Relaxed structures from a DFT study of these cases:
- a single Pt adatom on graphene
- a 2-atom Pt cluster on graphene
- a 3-atom Pt cluster on graphene
- a 4-atom Pt cluster on graphene
- a 5-atom Pt cluster on graphene
- a 6-atom Pt cluster on graphene

They can include metastable forms and reference structures, such as a clean host or a free molecule. Learned potentials proposed many of the starting structures, and made any amorphous part.

A slab (C50Pt6, net moment 2 μB), relaxed in rev-vdW-DF2:
56
Lattice="12.3195 0 0 6.1598 10.669 0 0 0 18.5679" pbc="T T F"
C 2.463 -0.001 1.925
C 1.232 0.709 1.916
C 1.23 2.132 1.911
C 12.321 2.847 1.912
C 12.32 4.27 1.917
C 11.089 4.979 1.926
C 13.549 4.981 1.938
C 8.625 6.404 1.942
C 11.089 6.402 1.913
C 13.55 6.402 1.94
C 7.395 7.116 1.941
C 9.857 7.114 1.913
C 12.319 7.111 1.92
C 7.393 8.537 1.92
C 9.854 8.533 1.913
C 12.316 8.532 1.942
C 6.162 9.247 1.939
C 8.623 9.245 1.913
C 11.086 9.244 1.943
C 6.162 10.668 1.938
C 3.69 0.71 1.986
C 11.093 0.71 1.99
C 3.675 2.126 2.046
C 11.096 2.139 1.962
C 2.455 2.84 1.962
C 9.876 2.853 2.046
C 9.862 4.269 1.987
C 14.778 4.269 1.99
C 8.627 4.986 2.007
C 6.165 6.407 1.981
C 16.013 6.408 1.998
C 4.929 7.114 1.977
C 14.781 7.117 1.963
C 4.931 8.532 1.963
C 14.783 8.534 1.977
C 13.546 9.241 1.982
C 16.019 9.24 1.999
C 11.085 10.662 2.007
C 6.154 0.688 2.111
C 7.398 4.291 2.11
C 3.681 4.99 2.057
C 6.175 4.995 2.075
C 13.535 10.653 2.076
C 16.029 10.658 2.058
C 8.625 0.695 2.189
C 4.926 4.284 2.187
C 6.156 2.115 2.318
C 8.659 2.133 2.261
C 4.893 2.846 2.259
C 7.395 2.865 2.318
Pt 8.895 1.165 4.345
Pt 4.654 3.817 4.345
Pt 6.775 2.491 4.396
Pt 8.879 1.27 6.822
Pt 6.775 2.492 6.843
Pt 4.671 3.715 6.821
